Relaxed structures from a DFT study of AlN (P63mc); wurtzite structure, in compression along [10-10]

They can include metastable forms, forms that only their symmetry keeps from distorting, and reference structures, such as a clean host or a free molecule. Many lattices were held, and may come from another functional.

The crystal (AlN), relaxed in r2SCAN with its compressive strain held at 0.8% and its other strains free:
{"group": "Cmc2_1", "cell": {"a": 3.112, "b": 5.335, "c": 4.983}, "sites": [["Al", "4a", 0, 0.333, 0.4981], ["N", "4a", 0, 0.3324, 0.8789]]}

The crystal (AlN), relaxed in r2SCAN with its compressive strain held at 2% and its other strains free:
{"group": "Cmc2_1", "cell": {"a": 3.125, "b": 5.27, "c": 4.993}, "sites": [["Al", "4a", 0, 0.3326, 0.4986], ["N", "4a", 0, 0.3307, 0.8784]]}

The crystal (AlN), relaxed in r2SCAN with its compressive strain held at 4% and its other strains free:
{"group": "Cmc2_1", "cell": {"a": 3.148, "b": 5.163, "c": 5.007}, "sites": [["Al", "4a", 0, 0.1685, 0.5006], ["N", "4a", 0, 0.1723, 0.1224]]}

The crystal (AlN), relaxed in r2SCAN with its compressive strain held at 6% and its other strains free:
{"group": "Cmc2_1", "cell": {"a": 3.176, "b": 5.055, "c": 5.015}, "sites": [["Al", "4a", 0, 0.3307, 0.5], ["N", "4a", 0, 0.3238, 0.877]]}

The crystal (AlN), relaxed in r2SCAN with its compressive strain held at 8% and its other strains free:
{"group": "Cmc2_1", "cell": {"a": 3.21, "b": 4.948, "c": 5.023}, "sites": [["Al", "4a", 0, 0.3291, 0.5005], ["N", "4a", 0, 0.3197, 0.8765]]}

The crystal (AlN), relaxed in r2SCAN with its compressive strain held at 10% and its other strains free:
{"group": "Cmc2_1", "cell": {"a": 3.251, "b": 4.84, "c": 5.019}, "sites": [["Al", "4a", 0, 0.1724, 0.4995], ["N", "4a", 0, 0.1856, 0.1235]]}

The crystal (AlN), relaxed in r2SCAN with its compressive strain held at 12% and its other strains free:
{"group": "Cmc2_1", "cell": {"a": 3.299, "b": 4.732, "c": 5.011}, "sites": [["Al", "4a", 0, 0.1744, 0.4996], ["N", "4a", 0, 0.1915, 0.1234]]}

The crystal (AlN), relaxed in r2SCAN with its compressive strain held at 16% and its other strains free:
{"group": "Cmc2_1", "cell": {"a": 3.432, "b": 4.517, "c": 4.944}, "sites": [["Al", "4a", 0, 0.3168, 0.4974], ["N", "4a", 0, 0.2938, 0.8796]]}

The crystal (AlN), relaxed in r2SCAN with its compressive strain held at 15% and its other strains free:
{"group": "Cmc2_1", "cell": {"a": 3.391, "b": 4.571, "c": 4.971}, "sites": [["Al", "4a", 0, 0.3205, 0.4988], ["N", "4a", 0, 0.2979, 0.8782]]}

The crystal (AlN), relaxed in r2SCAN with its compressive strain held at 14% and its other strains free:
{"group": "Cmc2_1", "cell": {"a": 3.358, "b": 4.625, "c": 4.985}, "sites": [["Al", "4a", 0, 0.3223, 0.4993], ["N", "4a", 0, 0.3015, 0.8777]]}

The crystal (AlN), relaxed in PBEsol with its compressive strain held at 0.8% and its other strains free:
{"group": "Cmc2_1", "cell": {"a": 3.122, "b": 5.351, "c": 4.993}, "sites": [["Al", "4a", 0, 0.333, 0.4979], ["N", "4a", 0, 0.3323, 0.8791]]}

The crystal (AlN), relaxed in PBEsol with its compressive strain held at 2% and its other strains free:
{"group": "Cmc2_1", "cell": {"a": 3.135, "b": 5.286, "c": 5.003}, "sites": [["Al", "4a", 0, 0.1675, 0.5015], ["N", "4a", 0, 0.1695, 0.1215]]}

The crystal (AlN), relaxed in PBEsol with its compressive strain held at 4% and its other strains free:
{"group": "Cmc2_1", "cell": {"a": 3.16, "b": 5.178, "c": 5.019}, "sites": [["Al", "4a", 0, 0.3315, 0.4993], ["N", "4a", 0, 0.3274, 0.8777]]}

The crystal (AlN), relaxed in PBEsol with its compressive strain held at 6% and its other strains free:
{"group": "Cmc2_1", "cell": {"a": 3.189, "b": 5.07, "c": 5.028}, "sites": [["Al", "4a", 0, 0.1694, 0.5001], ["N", "4a", 0, 0.1766, 0.1229]]}

The crystal (AlN), relaxed in PBEsol with its compressive strain held at 8% and its other strains free:
{"group": "Cmc2_1", "cell": {"a": 3.225, "b": 4.963, "c": 5.034}, "sites": [["Al", "4a", 0, 0.1708, 0.4996], ["N", "4a", 0, 0.1812, 0.1234]]}

The crystal (AlN), relaxed in PBEsol with its compressive strain held at 10% and its other strains free:
{"group": "Cmc2_1", "cell": {"a": 3.267, "b": 4.855, "c": 5.027}, "sites": [["Al", "4a", 0, 0.1722, 0.4996], ["N", "4a", 0, 0.1867, 0.1234]]}

The crystal (AlN), relaxed in PBEsol with its compressive strain held at 12% and its other strains free:
{"group": "Cmc2_1", "cell": {"a": 3.318, "b": 4.747, "c": 5.02}, "sites": [["Al", "4a", 0, 0.1745, 0.0002], ["N", "4a", 0, 0.193, 0.3768]]}

The crystal (AlN), relaxed in PBEsol with its compressive strain held at 14% and its other strains free:
{"group": "Cmc2_1", "cell": {"a": 3.382, "b": 4.639, "c": 4.99}, "sites": [["Al", "4a", 0, 0.3219, 0.499], ["N", "4a", 0, 0.2998, 0.878]]}

The crystal (AlN), relaxed in PBEsol with its compressive strain held at 16% and its other strains free:
{"group": "Cmc2_1", "cell": {"a": 3.461, "b": 4.531, "c": 4.94}, "sites": [["Al", "4a", 0, 0.1845, 0.9967], ["N", "4a", 0, 0.2082, 0.3803]]}

The crystal (AlN), relaxed in PBEsol with its compressive strain held at 15% and its other strains free:
{"group": "Cmc2_1", "cell": {"a": 3.42, "b": 4.585, "c": 4.969}, "sites": [["Al", "4a", 0, 0.181, 0.998], ["N", "4a", 0, 0.2041, 0.379]]}

The crystal (AlN), relaxed in PBEsol with its compressive strain held at 14.5% and its other strains free:
{"group": "Cmc2_1", "cell": {"a": 3.401, "b": 4.612, "c": 4.978}, "sites": [["Al", "4a", 0, 0.1797, 0.9984], ["N", "4a", 0, 0.2022, 0.3786]]}

The crystal (AlN), relaxed in PBEsol with its compressive strain held at 13.03% and its other strains free:
{"group": "Cmc2_1", "cell": {"a": 3.351, "b": 4.691, "c": 5.001}, "sites": [["Al", "4a", 0, 0.1764, 0.9994], ["N", "4a", 0, 0.1968, 0.3776]]}

The crystal (AlN), relaxed in RPBE with its compressive strain held at 0.8% and its other strains free:
{"group": "Cmc2_1", "cell": {"a": 3.153, "b": 5.405, "c": 5.052}, "sites": [["Al", "4a", 0, 0.167, 0.5019], ["N", "4a", 0, 0.1677, 0.1211]]}

The crystal (AlN), relaxed in RPBE with its compressive strain held at 2% and its other strains free:
{"group": "Cmc2_1", "cell": {"a": 3.165, "b": 5.34, "c": 5.062}, "sites": [["Al", "4a", 0, 0.1674, 0.5014], ["N", "4a", 0, 0.1693, 0.1216]]}

The crystal (AlN), relaxed in RPBE with its compressive strain held at 4% and its other strains free:
{"group": "Cmc2_1", "cell": {"a": 3.189, "b": 5.231, "c": 5.077}, "sites": [["Al", "4a", 0, 0.1683, 0.5006], ["N", "4a", 0, 0.1724, 0.1224]]}

The crystal (AlN), relaxed in RPBE with its compressive strain held at 6% and its other strains free:
{"group": "Cmc2_1", "cell": {"a": 3.217, "b": 5.122, "c": 5.085}, "sites": [["Al", "4a", 0, 0.331, 0.5], ["N", "4a", 0, 0.3237, 0.877]]}

The crystal (AlN), relaxed in RPBE with its compressive strain held at 8% and its other strains free:
{"group": "Cmc2_1", "cell": {"a": 3.25, "b": 5.013, "c": 5.093}, "sites": [["Al", "4a", 0, 0.3295, 0.5006], ["N", "4a", 0, 0.3195, 0.8764]]}

The crystal (AlN), relaxed in RPBE with its compressive strain held at 10% and its other strains free:
{"group": "Cmc2_1", "cell": {"a": 3.29, "b": 4.904, "c": 5.087}, "sites": [["Al", "4a", 0, 0.1715, 0.4994], ["N", "4a", 0, 0.1858, 0.1236]]}

The crystal (AlN), relaxed in RPBE with its compressive strain held at 12% and its other strains free:
{"group": "Cmc2_1", "cell": {"a": 3.339, "b": 4.795, "c": 5.078}, "sites": [["Al", "4a", 0, 0.3263, 0.5004], ["N", "4a", 0, 0.3082, 0.8766]]}

The crystal (AlN), relaxed in RPBE with its compressive strain held at 16% and its other strains free:
{"group": "Cmc2_1", "cell": {"a": 3.467, "b": 4.577, "c": 5.025}, "sites": [["Al", "4a", 0, 0.3185, 0.4983], ["N", "4a", 0, 0.2939, 0.8787]]}

The crystal (AlN), relaxed in RPBE with its compressive strain held at 15% and its other strains free:
{"group": "Cmc2_1", "cell": {"a": 3.43, "b": 4.631, "c": 5.045}, "sites": [["Al", "4a", 0, 0.3213, 0.4992], ["N", "4a", 0, 0.2977, 0.8778]]}

The crystal (AlN), relaxed in RPBE with its compressive strain held at 14% and its other strains free:
{"group": "Cmc2_1", "cell": {"a": 3.397, "b": 4.686, "c": 5.059}, "sites": [["Al", "4a", 0, 0.1769, 0.5003], ["N", "4a", 0, 0.1986, 0.1227]]}
